Relaxed structures: KNa2Au3P2

Shear strain was applied to KNa2Au3P2 between [1-100] and [0001]. The strain is the decrease of the right angle between them, in hundredths of a radian. Indices refer to the conventional cell of the ordered crystal (R-3m). Only the atoms relaxed in the strained cells.

KNa2Au3P2 (R-3m), relaxed in HSE06 (our DFT code):
{"group": "R-3m", "cell": {"a": 5.929, "c": 18.782}, "sites": [["Au", "9d", 0, 0.5, 0.5], ["K", "3a", 0, 0, 0], ["Na", "6c", 0, 0, 0.4107], ["P", "6c", 0, 0, 0.2568]]}

KNa2Au3P2 (R-3m), relaxed in r2SCAN+SOC (our DFT code):
{"group": "R-3m", "cell": {"a": 5.837, "c": 18.782}, "sites": [["Au", "9d", 0, 0.5, 0.5], ["K", "3a", 0, 0, 0], ["Na", "6c", 0, 0, 0.4129], ["P", "6c", 0, 0, 0.2584]]}

KNa2Au3P2 (R-3m), relaxed in rev-vdW-DF2 (CP2K):
{"group": "R-3m", "cell": {"a": 5.867, "c": 18.741}, "sites": [["Au", "9d", 0, 0.5, 0.5], ["K", "3a", 0, 0, 0], ["Na", "6c", 0, 0, 0.4148], ["P", "6c", 0, 0, 0.2604]]}

KNa2Au3P2 (R-3m), +1.5% shear strain between [1-100] and [0001], relaxed in HSE06 (our DFT code):
{"group": "C2/m", "cell": {"a": 10.271, "b": 5.93, "c": 7.091, "beta": 118.01}, "sites": [["Au", "2c", 0, 0, 0.5], ["Au", "4f", 0.25, 0.25, 0.5], ["K", "2a", 0, 0, 0], ["Na", "4i", 0.0912, 0.5, 0.768], ["P", "4i", 0.2453, 0.5, 0.2296]]}

KNa2Au3P2 (R-3m), +1.5% shear strain between [1-100] and [0001], relaxed in PBEsol (our DFT code):
{"group": "C2/m", "cell": {"a": 10.05, "b": 5.802, "c": 7.041, "beta": 117.55}, "sites": [["Au", "2c", 0, 0, 0.5], ["Au", "4f", 0.25, 0.25, 0.5], ["K", "2a", 0, 0, 0], ["Na", "4i", 0.0877, 0.5, 0.7612], ["P", "4i", 0.2432, 0.5, 0.2233]]}

KNa2Au3P2 (R-3m), +1.5% shear strain between [1-100] and [0001], relaxed in r2SCAN (our DFT code):
{"group": "C2/m", "cell": {"a": 10.155, "b": 5.863, "c": 7.071, "beta": 117.74}, "sites": [["Au", "2c", 0, 0, 0.5], ["Au", "4f", 0.25, 0.25, 0.5], ["K", "2a", 0, 0, 0], ["Na", "4i", 0.0887, 0.5, 0.7625], ["P", "4i", 0.2437, 0.5, 0.2249]]}

KNa2Au3P2 (R-3m), +1.5% shear strain between [1-100] and [0001], relaxed in r2SCAN+SOC (our DFT code):
{"group": "C2/m", "cell": {"a": 10.109, "b": 5.836, "c": 7.066, "beta": 117.62}, "sites": [["Au", "2c", 0, 0, 0.5], ["Au", "4f", 0.25, 0.25, 0.5], ["K", "2a", 0, 0, 0], ["Na", "4i", 0.0881, 0.5, 0.7613], ["P", "4i", 0.2437, 0.5, 0.2249]]}

KNa2Au3P2 (R-3m), +1.5% shear strain between [1-100] and [0001], relaxed in rev-vdW-DF2 (CP2K):
{"group": "C2/m", "cell": {"a": 10.163, "b": 5.867, "c": 7.062, "beta": 117.8}, "sites": [["Au", "2c", 0, 0, 0.5], ["Au", "4f", 0.25, 0.25, 0.5], ["K", "2a", 0, 0, 0], ["Na", "4i", 0.0821, 0.5, 0.7546], ["P", "4i", 0.2415, 0.5, 0.2186]]}

KNa2Au3P2 (R-3m), +3% shear strain between [1-100] and [0001], relaxed in HSE06 (our DFT code):
{"group": "C2/m", "cell": {"a": 10.271, "b": 5.93, "c": 7.046, "beta": 117.34}, "sites": [["Au", "2c", 0, 0, 0.5], ["Au", "4f", 0.25, 0.25, 0.5], ["K", "2a", 0, 0, 0], ["Na", "4i", 0.0932, 0.5, 0.7681], ["P", "4i", 0.2474, 0.5, 0.2296]]}

KNa2Au3P2 (R-3m), +3% shear strain between [1-100] and [0001], relaxed in PBEsol (our DFT code):
{"group": "C2/m", "cell": {"a": 10.051, "b": 5.802, "c": 6.997, "beta": 116.88}, "sites": [["Au", "2c", 0, 0, 0.5], ["Au", "4f", 0.25, 0.25, 0.5], ["K", "2a", 0, 0, 0], ["Na", "4i", 0.0884, 0.5, 0.7613], ["P", "4i", 0.2454, 0.5, 0.2232]]}

KNa2Au3P2 (R-3m), +3% shear strain between [1-100] and [0001], relaxed in r2SCAN (our DFT code):
{"group": "C2/m", "cell": {"a": 10.156, "b": 5.863, "c": 7.026, "beta": 117.07}, "sites": [["Au", "2c", 0, 0, 0.5], ["Au", "4f", 0.25, 0.25, 0.5], ["K", "2a", 0, 0, 0], ["Na", "4i", 0.0901, 0.5, 0.7626], ["P", "4i", 0.2457, 0.5, 0.2249]]}

KNa2Au3P2 (R-3m), +3% shear strain between [1-100] and [0001], relaxed in r2SCAN+SOC (our DFT code):
{"group": "C2/m", "cell": {"a": 10.11, "b": 5.836, "c": 7.021, "beta": 116.95}, "sites": [["Au", "2c", 0, 0, 0.5], ["Au", "4f", 0.25, 0.25, 0.5], ["K", "2a", 0, 0, 0], ["Na", "4i", 0.0892, 0.5, 0.7614], ["P", "4i", 0.2457, 0.5, 0.2248]]}

KNa2Au3P2 (R-3m), +3% shear strain between [1-100] and [0001], relaxed in rev-vdW-DF2 (CP2K):
{"group": "C2/m", "cell": {"a": 10.163, "b": 5.867, "c": 7.018, "beta": 117.13}, "sites": [["Au", "2c", 0, 0, 0.5], ["Au", "4f", 0.25, 0.25, 0.5], ["K", "2a", 0, 0, 0], ["Na", "4i", 0.0914, 0.5, 0.7542], ["P", "4i", 0.2434, 0.5, 0.2189]]}

KNa2Au3P2 (R-3m), +4.5% shear strain between [1-100] and [0001], relaxed in HSE06 (our DFT code):
{"group": "C2/m", "cell": {"a": 10.273, "b": 5.93, "c": 7.001, "beta": 116.67}, "sites": [["Au", "2c", 0, 0, 0.5], ["Au", "4f", 0.25, 0.25, 0.5], ["K", "2a", 0, 0, 0], ["Na", "4i", 0.0952, 0.5, 0.7683], ["P", "4i", 0.2495, 0.5, 0.2295]]}

KNa2Au3P2 (R-3m), +4.5% shear strain between [1-100] and [0001], relaxed in PBEsol (our DFT code):
{"group": "C2/m", "cell": {"a": 10.052, "b": 5.802, "c": 6.953, "beta": 116.2}, "sites": [["Au", "2c", 0, 0, 0.5], ["Au", "4f", 0.25, 0.25, 0.5], ["K", "2a", 0, 0, 0], ["Na", "4i", 0.0892, 0.5, 0.7614], ["P", "4i", 0.2475, 0.5, 0.2232]]}

KNa2Au3P2 (R-3m), +4.5% shear strain between [1-100] and [0001], relaxed in r2SCAN (our DFT code):
{"group": "C2/m", "cell": {"a": 10.157, "b": 5.863, "c": 6.982, "beta": 116.4}, "sites": [["Au", "2c", 0, 0, 0.5], ["Au", "4f", 0.25, 0.25, 0.5], ["K", "2a", 0, 0, 0], ["Na", "4i", 0.0914, 0.5, 0.7628], ["P", "4i", 0.2478, 0.5, 0.2249]]}

KNa2Au3P2 (R-3m), +4.5% shear strain between [1-100] and [0001], relaxed in r2SCAN+SOC (our DFT code):
{"group": "C2/m", "cell": {"a": 10.112, "b": 5.836, "c": 6.977, "beta": 116.28}, "sites": [["Au", "2c", 0, 0, 0.5], ["Au", "4f", 0.25, 0.25, 0.5], ["K", "2a", 0, 0, 0], ["Na", "4i", 0.0903, 0.5, 0.7616], ["P", "4i", 0.2477, 0.5, 0.2248]]}

KNa2Au3P2 (R-3m), +4.5% shear strain between [1-100] and [0001], relaxed in rev-vdW-DF2 (CP2K):
{"group": "C2/m", "cell": {"a": 10.165, "b": 5.867, "c": 6.973, "beta": 116.46}, "sites": [["Au", "2c", 0, 0, 0.5], ["Au", "4f", 0.25, 0.25, 0.5], ["K", "2a", 0, 0, 0], ["Na", "4i", 0.0923, 0.5, 0.7564], ["P", "4i", 0.2455, 0.5, 0.2187]]}
